Relaxed structures: P-43n Ag3PO4(110) on F-43m TiNiSn(110)

1 cell of Ag3PO4(110) on 2 of TiNiSn(110), with [001] along [001]; the film is strained by −1.5% and −1.5% in the plane and +2.5% along its normal. The learned potential PET-MAD placed the film on the substrate, for up to three pairs of terminations. DFT then relaxed up to 6 Å on each side of the interface, with the rest of the substrate held and the rest of the film rigid, and the same atoms of each slab alone.

The interface (36 Ag, 22 Ni, 48 O, 12 P, 22 Sn and 22 Ti atoms), relaxed in r2SCAN+rVV10:
162
Lattice="0 5.8931 0 -8.3341 0 0 0 0 60.48" pbc="T T F"
Sn -8.333 2.871 6.524
Sn -4.166 2.871 6.524
Ni -6.25 4.353 6.799
Ni -2.083 4.353 6.799
Ti -8.333 5.792 6.811
Ti -4.166 5.792 6.811
Ni -4.167 1.463 8.747
Ni 0 1.463 8.747
Ti -6.248 2.945 8.716
Ti -2.081 2.945 8.716
Sn -6.25 0.012 8.786
Sn -2.083 0.012 8.786
Ti -8.333 0.003 10.844
Ti -4.166 0.003 10.844
Sn -4.167 2.948 10.823
Sn 0 2.948 10.823
Ni -6.25 4.418 10.842
Ni -2.083 4.418 10.842
Sn -6.251 0 12.907
Sn -2.084 0 12.907
Ni -4.167 1.473 12.907
Ni 0 1.473 12.907
Ti -6.251 2.947 12.907
Ti -2.084 2.947 12.907
Ti -4.167 0 14.991
Ti 0 0 14.991
Sn -4.167 2.947 14.991
Sn 0 2.947 14.991
Ni -6.251 4.42 14.991
Ni -2.084 4.42 14.991
Sn -6.251 0 17.074
Sn -2.084 0 17.074
Ni -4.167 1.473 17.074
Ni 0 1.473 17.074
Ti -6.251 2.947 17.074
Ti -2.084 2.947 17.074
Ti -4.167 0 19.158
Ti 0 0 19.158
Sn -4.167 2.947 19.158
Sn 0 2.947 19.158
Ni -6.251 4.42 19.158
Ni -2.084 4.42 19.158
Sn -6.251 0 21.241
Sn -2.084 0 21.241
Ni -4.167 1.473 21.241
Ni 0 1.473 21.241
Ti -6.251 2.947 21.241
Ti -2.084 2.947 21.241
Sn -4.143 2.933 23.346
Sn -0.018 2.945 23.308
Ni -6.24 4.404 23.3
Ni -2.091 4.427 23.343
Ti -4.161 5.889 23.328
Ti -0.016 5.875 23.318
Sn -6.239 0.048 25.338
Ni -0.026 1.433 25.336
Ti -6.264 2.969 25.337
Sn -2.131 5.869 25.449
Ni -4.175 1.483 25.474
Ti -2.04 2.924 25.484
Ni -6.284 4.582 27.39
Ti -0.031 5.748 27.434
Sn -8.143 2.793 27.468
Sn -4.247 3.061 27.461
Ni -2.03 4.302 27.465
Ti -4.229 5.868 27.678
Ag -2.02 2.091 28.913
Ag -6.669 1.048 29.055
O -0.893 5.343 29.174
O -4.035 0.356 29.544
Ag -5.737 3.811 29.709
O -0.441 3.219 30.477
P -0.414 4.748 30.575
O -7.296 5.237 30.832
P -4.184 1.027 30.964
O -5.469 1.896 30.964
O -2.925 1.879 31.143
Ag -3.358 3.968 31.567
O -1.351 5.283 31.652
Ag -0.592 1.768 32.069
O -4.334 5.875 32.06
Ag -6.263 2.325 33.012
Ag -6.545 5.192 32.968
O -0.139 0.522 33.841
O -4.284 3.451 33.847
Ag -1.155 4.215 33.774
Ag -3.363 1.364 34.019
P -0.116 1.425 35.092
O -7.183 2.313 35.077
O -1.379 2.319 35.111
P -4.281 4.372 35.091
O -5.545 5.266 35.072
O -3.014 5.259 35.107
Ag -5.301 1.394 36.205
Ag -7.417 4.339 36.211
O -0.106 0.532 36.357
O -4.286 3.481 36.357
Ag -2.197 2.903 37.263
Ag -2.199 5.853 37.261
O -4.288 0.534 38.163
O -0.105 3.48 38.163
Ag -7.422 1.393 38.312
Ag -5.297 4.34 38.318
P -4.283 1.425 39.43
O -5.546 2.319 39.448
O -3.016 2.313 39.414
P -0.114 4.372 39.428
O -7.181 5.259 39.444
O -1.378 5.266 39.41
Ag -1.133 1.394 40.542
Ag -3.25 4.339 40.549
O -4.273 0.532 40.695
O -0.118 3.481 40.695
Ag -6.365 2.903 41.601
Ag -6.366 5.853 41.598
O -0.121 0.534 42.5
O -4.272 3.48 42.5
Ag -3.255 1.393 42.65
Ag -1.13 4.34 42.655
O -5.545 5.266 43.747
P -0.116 1.425 43.767
O -7.183 2.313 43.752
O -1.379 2.319 43.786
P -4.281 4.372 43.766
O -3.014 5.259 43.782
Ag -5.301 1.394 44.88
Ag -7.417 4.339 44.886
O -0.106 0.532 45.032
O -4.286 3.481 45.032
Ag -2.197 2.903 45.938
Ag -2.199 5.853 45.935
O -4.288 0.534 46.838
O -0.105 3.48 46.838
Ag -7.422 1.393 46.987
Ag -5.297 4.34 46.993
P -4.283 1.425 48.104
O -5.546 2.319 48.123
O -3.016 2.313 48.089
P -0.114 4.372 48.103
O -7.181 5.259 48.119
O -1.378 5.266 48.085
Ag -1.015 1.319 49.23
Ag -3.415 4.309 49.166
O -4.268 0.551 49.395
O -0.128 3.456 49.367
Ag -6.286 0.399 50.385
Ag -6.523 3.308 50.376
Ag -1.301 4.262 51.09
O -8.333 0.5 51.233
Ag -3.029 1.643 51.169
O -4.554 3.54 51.195
O -2.988 5.295 52.102
P -4.23 4.442 52.439
P -0.122 1.177 52.652
O -1.377 2.08 52.658
O -5.415 5.396 52.703
O -7.197 2.056 52.865
Ag -7.39 4.185 53.139
Ag -4.87 1.55 53.308
O -3.948 3.521 53.644
O -0.215 0.076 53.724
Ag -1.669 4.077 53.929

The strained slab of P-43n Ag3PO4(110) alone (36 Ag, 48 O and 12 P atoms), relaxed in r2SCAN+rVV10:
96
Lattice="0 5.8931 0 -8.3341 0 0 0 0 38.4" pbc="T T F"
Ag -1.642 1.097 6.844
O -3.933 0.522 7.15
O -0.196 2.972 7.076
Ag -4.873 4.436 7.472
Ag -7.37 1.182 7.694
O -7.189 4.948 7.924
O -5.388 2.386 8.119
O -1.369 4.97 8.148
P -0.113 4.071 8.152
P -4.211 1.419 8.373
O -2.958 2.251 8.727
O -4.544 0.5 9.6
O -8.317 3.395 9.569
Ag -3.025 4.493 9.614
Ag -1.248 1.222 9.683
Ag -6.498 0.279 10.436
Ag -6.275 3.256 10.415
O -0.109 0.428 11.432
O -4.251 3.42 11.403
Ag -3.373 1.285 11.618
Ag -1.017 4.188 11.564
P -0.099 1.348 12.694
O -7.166 2.236 12.679
O -1.362 2.242 12.713
P -4.264 4.296 12.693
O -5.528 5.189 12.675
O -2.997 5.182 12.709
Ag -5.284 1.317 13.807
Ag -7.4 4.263 13.813
O -0.089 0.455 13.959
O -4.269 3.404 13.959
Ag -2.18 2.827 14.865
Ag -2.182 5.776 14.863
O -4.271 0.458 15.765
O -0.089 3.403 15.765
Ag -7.405 1.316 15.914
Ag -5.281 4.263 15.92
P -4.266 1.348 17.032
O -2.999 2.236 17.016
P -0.097 4.296 17.03
O -7.164 5.182 17.046
O -1.361 5.189 17.012
O -5.529 2.242 17.05
Ag -1.117 1.317 18.144
Ag -3.233 4.263 18.151
O -4.256 0.455 18.297
O -0.102 3.404 18.297
Ag -6.348 2.827 19.203
Ag -6.349 5.776 19.2
O -0.104 0.458 20.102
O -4.256 3.403 20.102
Ag -3.238 1.316 20.252
Ag -1.113 4.263 20.257
O -5.528 5.189 21.35
P -0.099 1.348 21.369
O -7.166 2.236 21.354
O -1.362 2.242 21.388
P -4.264 4.296 21.368
O -2.997 5.182 21.384
Ag -5.284 1.317 22.482
Ag -7.4 4.263 22.488
O -0.089 0.455 22.634
O -4.269 3.404 22.634
Ag -2.18 2.827 23.54
Ag -2.182 5.776 23.538
O -4.271 0.458 24.44
O -0.089 3.403 24.44
Ag -7.405 1.316 24.589
Ag -5.281 4.263 24.595
P -4.266 1.348 25.706
O -5.529 2.242 25.725
O -2.999 2.236 25.691
P -0.097 4.296 25.705
O -7.164 5.182 25.721
O -1.361 5.189 25.687
Ag -0.998 1.242 26.832
Ag -3.398 4.233 26.768
O -4.251 0.474 26.997
O -0.111 3.379 26.969
Ag -6.27 0.322 27.987
Ag -6.506 3.231 27.978
Ag -1.284 4.185 28.692
O -8.316 0.424 28.835
Ag -3.012 1.566 28.771
O -4.537 3.464 28.797
O -2.971 5.218 29.704
P -4.213 4.365 30.041
P -0.105 1.101 30.254
O -1.36 2.003 30.26
O -5.398 5.319 30.305
O -7.18 1.98 30.467
Ag -7.373 4.108 30.741
Ag -4.853 1.473 30.91
O -3.932 3.444 31.246
O -0.198 5.892 31.326
Ag -1.652 4.001 31.531
